Relaxed structures from a DFT study of atomic P adsorbed on Si-terminated PtSi(011) (axes b < a < c)

They can include metastable forms and reference structures, such as a clean host or a free molecule. Learned potentials proposed many of the starting structures, and made any amorphous part.

A slab (PPt48Si48), relaxed in rev-vdW-DF2 with the first 48 atoms held:
97
Lattice="13.2958 0 0 -5.9615 11.8844 0 0 0 22.5" pbc="T T F"
Si 6.135 1.099 6
Si 12.101 1.52 6
Si 1.321 4.07 6
Si 7.286 4.491 6
Si -3.494 7.041 6
Si 2.472 7.462 6
Si 4.988 10.012 6
Si -2.342 10.433 6
Pt 3.877 0.831 6.859
Pt 8.06 2.352 6.859
Pt -0.938 3.802 6.859
Pt 3.245 5.323 6.859
Pt 7.544 6.773 6.859
Pt -1.569 8.294 6.859
Pt 2.729 9.744 6.859
Pt 6.912 11.265 6.859
Pt 10.164 0.376 7.21
Pt 1.167 1.826 7.21
Pt 5.35 3.347 7.21
Pt 9.648 4.797 7.21
Pt 0.535 6.318 7.21
Pt 4.834 7.768 7.21
Pt -4.279 9.289 7.21
Pt 0.019 10.739 7.21
Si 7.906 0.108 8.069
Si 10.422 2.658 8.069
Si 3.091 3.079 8.069
Si 5.607 5.629 8.069
Si -1.723 6.051 8.069
Si 0.793 8.601 8.069
Si 6.758 9.022 8.069
Si -4.021 11.572 8.069
Si 4.608 0.151 9.099
Si 7.124 2.701 9.099
Si -0.206 3.122 9.099
Si 2.31 5.672 9.099
Si 8.275 6.093 9.099
Si -2.505 8.643 9.099
Si 3.461 9.065 9.099
Si 5.977 11.615 9.099
Pt 0.567 0.984 9.958
Pt 4.866 2.433 9.958
Pt 9.049 3.955 9.958
Pt 0.051 5.405 9.958
Pt 4.234 6.926 9.958
Pt 8.533 8.376 9.958
Pt -0.58 9.897 9.958
Pt 3.719 11.347 9.958
Pt -2.683 6.41 10.249
Pt 1.528 7.888 10.227
Pt 6.94 0.458 10.304
Pt 11.172 1.962 10.281
Pt 2.139 3.452 10.266
Pt 6.363 4.947 10.268
Pt 5.815 9.388 10.262
Pt -3.266 10.883 10.259
Si 2.832 1.307 11.113
Si 8.938 1.659 11.106
Si -1.965 4.276 11.127
Si 4.132 4.61 11.121
Si 6.518 7.245 11.126
Si -0.714 7.587 11.123
Si 1.732 10.19 11.072
Si 7.804 10.557 11.128
Si -0.423 1.238 12.299
Si 5.514 1.704 12.266
Si 8.084 4.249 12.289
Si 0.72 4.62 12.29
Si 3.275 7.163 12.279
Si 9.221 7.624 12.298
Si -1.579 10.182 12.289
Si 4.442 10.559 12.268
Pt 10.063 5.459 13.047
Pt 0.932 6.931 13.01
Pt 5.252 8.373 13.049
Pt 10.555 0.98 13.098
Pt 1.545 2.45 13.05
Pt 5.746 3.986 13.051
Pt -3.891 9.922 13.058
Pt 0.38 11.452 13.058
Pt 3.559 0.473 13.197
Pt 7.856 1.982 13.186
Pt -1.235 3.406 13.209
Pt 3.036 4.886 13.206
Pt 7.274 6.393 13.21
Pt 2.475 9.337 13.151
Pt 6.713 10.829 13.217
Pt -1.772 7.894 13.265
Si 2.685 11.665 14.02
Si 0.199 9.073 14.06
Si 1.299 0.201 14.194
Si 3.83 2.747 14.178
Si 9.793 3.205 14.186
Si -0.98 5.701 14.168
Si 4.982 6.13 14.17
Si 7.512 8.681 14.191
P 1.122 10.677 15.398

A slab (PPt48Si48), relaxed in rev-vdW-DF2 with the first 48 atoms held:
97
Lattice="13.2958 0 0 -5.9615 11.8844 0 0 0 22.5" pbc="T T F"
Si 6.135 1.099 6
Si 12.101 1.52 6
Si 1.321 4.07 6
Si 7.286 4.491 6
Si -3.494 7.041 6
Si 2.472 7.462 6
Si 4.988 10.012 6
Si -2.342 10.433 6
Pt 3.877 0.831 6.859
Pt 8.06 2.352 6.859
Pt -0.938 3.802 6.859
Pt 3.245 5.323 6.859
Pt 7.544 6.773 6.859
Pt -1.569 8.294 6.859
Pt 2.729 9.744 6.859
Pt 6.912 11.265 6.859
Pt 10.164 0.376 7.21
Pt 1.167 1.826 7.21
Pt 5.35 3.347 7.21
Pt 9.648 4.797 7.21
Pt 0.535 6.318 7.21
Pt 4.834 7.768 7.21
Pt -4.279 9.289 7.21
Pt 0.019 10.739 7.21
Si 7.906 0.108 8.069
Si 10.422 2.658 8.069
Si 3.091 3.079 8.069
Si 5.607 5.629 8.069
Si -1.723 6.051 8.069
Si 0.793 8.601 8.069
Si 6.758 9.022 8.069
Si -4.021 11.572 8.069
Si 4.608 0.151 9.099
Si 7.124 2.701 9.099
Si -0.206 3.122 9.099
Si 2.31 5.672 9.099
Si 8.275 6.093 9.099
Si -2.505 8.643 9.099
Si 3.461 9.065 9.099
Si 5.977 11.615 9.099
Pt 0.567 0.984 9.958
Pt 4.866 2.433 9.958
Pt 9.049 3.955 9.958
Pt 0.051 5.405 9.958
Pt 4.234 6.926 9.958
Pt 8.533 8.376 9.958
Pt -0.58 9.897 9.958
Pt 3.719 11.347 9.958
Pt 5.804 9.413 10.231
Pt 6.952 0.475 10.268
Pt 11.176 1.966 10.268
Pt 2.136 3.442 10.263
Pt 6.339 4.938 10.262
Pt -2.67 6.414 10.26
Pt 1.541 7.905 10.257
Pt -3.273 10.869 10.295
Si 2.841 1.298 11.133
Si 8.947 1.632 11.122
Si -1.954 4.267 11.114
Si 6.543 7.25 11.055
Si -0.687 7.58 11.127
Si 1.684 10.213 11.113
Si 7.798 10.555 11.137
Si 4.102 4.61 11.166
Si -0.411 1.227 12.286
Si 5.503 1.625 12.292
Si 8.064 4.139 12.255
Si 0.764 4.626 12.307
Si 3.204 7.168 12.286
Si 9.195 7.562 12.293
Si -1.638 10.127 12.306
Si 4.365 10.592 12.269
Pt 5.194 8.392 12.882
Pt 10.062 5.361 13.012
Pt 0.367 11.334 13.036
Pt 10.549 0.985 13.057
Pt 1.563 2.453 13.06
Pt 5.691 3.914 13.052
Pt 7.28 6.269 13.097
Pt 0.905 6.928 13.067
Pt 3.536 0.394 13.221
Pt 7.825 1.883 13.2
Pt -1.207 3.39 13.194
Pt -1.801 7.836 13.208
Pt 2.412 9.356 13.189
Pt -3.964 9.811 13.178
Pt 6.696 10.841 13.22
Pt 3.07 4.938 13.328
Si 9.788 3.13 14.144
Si 1.274 0.185 14.194
Si 3.818 2.702 14.161
Si -0.996 5.679 14.169
Si 5.072 6.26 14.162
Si 7.297 8.603 14.163
Si 0.13 9.095 14.161
Si 2.656 11.633 14.17
P 6.818 6.844 15.583

A slab (PPt48Si48), relaxed in rev-vdW-DF2 with the first 48 atoms held:
97
Lattice="13.2958 0 0 -5.9615 11.8844 0 0 0 22.5" pbc="T T F"
Si 6.135 1.099 6
Si 12.101 1.52 6
Si 1.321 4.07 6
Si 7.286 4.491 6
Si -3.494 7.041 6
Si 2.472 7.462 6
Si 4.988 10.012 6
Si -2.342 10.433 6
Pt 3.877 0.831 6.859
Pt 8.06 2.352 6.859
Pt -0.938 3.802 6.859
Pt 3.245 5.323 6.859
Pt 7.544 6.773 6.859
Pt -1.569 8.294 6.859
Pt 2.729 9.744 6.859
Pt 6.912 11.265 6.859
Pt 10.164 0.376 7.21
Pt 1.167 1.826 7.21
Pt 5.35 3.347 7.21
Pt 9.648 4.797 7.21
Pt 0.535 6.318 7.21
Pt 4.834 7.768 7.21
Pt -4.279 9.289 7.21
Pt 0.019 10.739 7.21
Si 7.906 0.108 8.069
Si 10.422 2.658 8.069
Si 3.091 3.079 8.069
Si 5.607 5.629 8.069
Si -1.723 6.051 8.069
Si 0.793 8.601 8.069
Si 6.758 9.022 8.069
Si -4.021 11.572 8.069
Si 4.608 0.151 9.099
Si 7.124 2.701 9.099
Si -0.206 3.122 9.099
Si 2.31 5.672 9.099
Si 8.275 6.093 9.099
Si -2.505 8.643 9.099
Si 3.461 9.065 9.099
Si 5.977 11.615 9.099
Pt 0.567 0.984 9.958
Pt 4.866 2.433 9.958
Pt 9.049 3.955 9.958
Pt 0.051 5.405 9.958
Pt 4.234 6.926 9.958
Pt 8.533 8.376 9.958
Pt -0.58 9.897 9.958
Pt 3.719 11.347 9.958
Pt 11.2 1.981 10.23
Pt 6.96 0.453 10.264
Pt 2.135 3.444 10.268
Pt 6.357 4.946 10.259
Pt -2.687 6.405 10.295
Pt 1.545 7.909 10.263
Pt 5.802 9.379 10.258
Pt -3.266 10.884 10.268
Si 2.836 1.301 11.122
Si 8.936 1.672 11.056
Si -1.969 4.275 11.137
Si 4.117 4.624 11.114
Si 6.51 7.241 11.127
Si -0.687 7.578 11.132
Si 7.801 10.542 11.112
Si 1.709 10.191 11.166
Si -0.397 1.221 12.269
Si 5.472 1.635 12.255
Si 8.025 4.18 12.292
Si 0.707 4.638 12.286
Si 3.219 7.213 12.308
Si 9.214 7.533 12.307
Si -1.588 10.104 12.292
Si 4.397 10.532 12.287
Pt 10.56 0.976 12.88
Pt 5.668 3.969 13.011
Pt -3.903 9.865 13.036
Pt 7.726 1.889 13.097
Pt 1.538 2.442 13.058
Pt 0.919 6.952 13.06
Pt 5.214 8.37 13.068
Pt 0.372 11.297 13.054
Pt 3.562 0.411 13.199
Pt -1.22 3.417 13.22
Pt 2.998 4.897 13.194
Pt 9.973 5.311 13.18
Pt 7.239 6.359 13.208
Pt -1.806 7.792 13.221
Pt 6.709 10.806 13.189
Pt 2.464 9.414 13.328
Si 3.797 2.724 14.145
Si 1.3 0.161 14.171
Si 9.806 2.95 14.161
Si -0.979 5.678 14.194
Si 4.95 6.111 14.168
Si 7.499 8.649 14.161
Si 0.131 9.08 14.16
Si 2.748 11.797 14.163
P 8.447 1.736 15.582

A slab (PPt48Si48), relaxed in rev-vdW-DF2 with the first 48 atoms held:
97
Lattice="13.2958 0 0 -5.9615 11.8844 0 0 0 22.5" pbc="T T F"
Si 6.135 1.099 6
Si 12.101 1.52 6
Si 1.321 4.07 6
Si 7.286 4.491 6
Si -3.494 7.041 6
Si 2.472 7.462 6
Si 4.988 10.012 6
Si -2.342 10.433 6
Pt 3.877 0.831 6.859
Pt 8.06 2.352 6.859
Pt -0.938 3.802 6.859
Pt 3.245 5.323 6.859
Pt 7.544 6.773 6.859
Pt -1.569 8.294 6.859
Pt 2.729 9.744 6.859
Pt 6.912 11.265 6.859
Pt 10.164 0.376 7.21
Pt 1.167 1.826 7.21
Pt 5.35 3.347 7.21
Pt 9.648 4.797 7.21
Pt 0.535 6.318 7.21
Pt 4.834 7.768 7.21
Pt -4.279 9.289 7.21
Pt 0.019 10.739 7.21
Si 7.906 0.108 8.069
Si 10.422 2.658 8.069
Si 3.091 3.079 8.069
Si 5.607 5.629 8.069
Si -1.723 6.051 8.069
Si 0.793 8.601 8.069
Si 6.758 9.022 8.069
Si -4.021 11.572 8.069
Si 4.608 0.151 9.099
Si 7.124 2.701 9.099
Si -0.206 3.122 9.099
Si 2.31 5.672 9.099
Si 8.275 6.093 9.099
Si -2.505 8.643 9.099
Si 3.461 9.065 9.099
Si 5.977 11.615 9.099
Pt 0.567 0.984 9.958
Pt 4.866 2.433 9.958
Pt 9.049 3.955 9.958
Pt 0.051 5.405 9.958
Pt 4.234 6.926 9.958
Pt 8.533 8.376 9.958
Pt -0.58 9.897 9.958
Pt 3.719 11.347 9.958
Pt 6.956 0.468 10.266
Pt 11.175 1.979 10.258
Pt 2.142 3.437 10.254
Pt 6.368 4.938 10.26
Pt -2.688 6.398 10.269
Pt 1.527 7.911 10.289
Pt 5.808 9.387 10.268
Pt -3.262 10.877 10.272
Si 2.856 1.297 11.117
Si 8.944 1.644 11.126
Si -1.95 4.273 11.138
Si 4.139 4.607 11.114
Si 6.504 7.239 11.119
Si 1.701 10.211 11.126
Si 7.802 10.553 11.121
Si -0.718 7.596 11.172
Si 9.211 7.599 12.234
Si -0.408 1.222 12.282
Si 5.564 1.643 12.295
Si 8.075 4.196 12.301
Si 0.749 4.603 12.261
Si 3.238 7.162 12.29
Si -1.562 10.135 12.281
Si 4.405 10.556 12.287
Pt 10.571 0.979 13.012
Pt 1.573 2.417 13.041
Pt 5.745 3.953 13.035
Pt 5.223 8.369 13.05
Pt 10.02 5.44 13.081
Pt 0.909 6.89 13.099
Pt -3.896 9.888 13.051
Pt 0.423 11.341 13.052
Pt 3.603 0.423 13.19
Pt 7.867 1.91 13.221
Pt -1.203 3.408 13.226
Pt 3.048 4.862 13.197
Pt 7.258 6.38 13.193
Pt 2.462 9.334 13.198
Pt 6.708 10.812 13.204
Pt -1.779 7.924 13.312
Si 1.317 0.172 14.147
Si 0.2 9.096 14.143
Si 3.85 2.71 14.169
Si 9.83 3.128 14.169
Si 4.981 6.111 14.154
Si 7.509 8.652 14.155
Si 2.704 11.645 14.185
Si -0.828 5.599 14.291
P -2.605 6.569 15.201
